Relaxed structures from a DFT study of a free-standing (001) film of 6 cation layers cut from monoclinic (P21/c) Hf0.5Zr0.5O2; Hf and Zr in alternate planes, with 1 × (3 O replaced by 2 N) on each face per 27 Å² cell

They can include metastable forms, forms that only their symmetry keeps from distorting, and reference structures, such as a clean host or a free molecule. Many lattices were held, and may come from another functional. Learned potentials proposed many of the starting structures, and made any amorphous part.

A film (6 Hf, 4 N, 18 O and 6 Zr atoms), relaxed in r2SCAN+rVV10:
34
Lattice="5.1087 0 0 0 5.2076 0 0 0 29.1" pbc="T T F"
O 3.722 3.721 6.998
O 1.217 1.079 7.638
Zr 4.953 2.527 8.107
Hf 2.583 4.884 8.179
N 3.742 1.139 9.235
N 1.242 3.669 9.285
O 3.857 3.731 9.482
Hf 2.557 2.463 10.419
Zr 4.79 5.03 10.708
O 1.315 0.992 11.079
O 3.211 3.889 11.844
O 3.704 1.304 12.014
O 0.559 4.132 12.469
Hf 2.143 0.19 12.954
Zr 4.358 2.822 13.399
O 0.87 1.571 13.782
O 2.771 3.926 14.39
O 3.237 1.251 14.579
O 0.061 3.601 15.221
Hf 1.691 2.361 15.565
Zr 3.911 5.01 16.04
O 0.37 1.081 16.481
O 2.279 3.892 16.962
O 2.815 1.325 17.117
O 4.621 4.336 18.016
Hf 1.272 0.142 18.172
Zr 3.203 2.809 18.659
N 1.751 1.595 19.479
N 2.109 4.187 19.807
O 4.347 1.875 20.087
Hf 0.856 2.889 20.895
Zr 3.073 0.509 20.955
O 4.613 4.413 21.358
O 1.98 1.777 22.102

A film (6 Hf, 4 N, 18 O and 6 Zr atoms), relaxed in r2SCAN+rVV10:
34
Lattice="5.1087 0 0 0 5.2076 0 0 0 29.1" pbc="T T F"
O 4.01 3.471 7.014
O 1.426 0.764 7.766
Zr 0.067 2.313 8.181
Hf 2.946 4.678 8.211
O 1.681 3.332 9.099
N 3.917 1.014 9.287
N 4.276 3.599 9.62
Hf 2.853 2.373 10.472
Zr 4.817 5.039 10.9
O 1.459 0.896 11.101
O 3.219 3.864 11.975
O 3.775 1.296 12.137
O 0.581 4.169 12.659
Hf 2.176 0.192 13.068
Zr 4.39 2.832 13.531
O 0.936 1.612 13.863
O 2.811 3.95 14.522
O 3.283 1.272 14.728
O 0.088 3.575 15.347
Hf 1.732 2.377 15.698
Zr 3.956 4.99 16.156
O 0.468 1.014 16.55
O 2.356 3.877 17.106
O 2.833 1.34 17.323
O 4.745 4.237 18.02
Hf 1.317 0.233 18.361
Zr 3.437 2.804 18.75
N 4.99 1.41 19.378
O 1.957 4.002 19.747
N 2.403 1.374 19.995
O 4.347 3.616 20.687
Zr 3.902 0.32 20.793
Hf 0.895 2.452 20.792
O 5.094 1.221 22.086
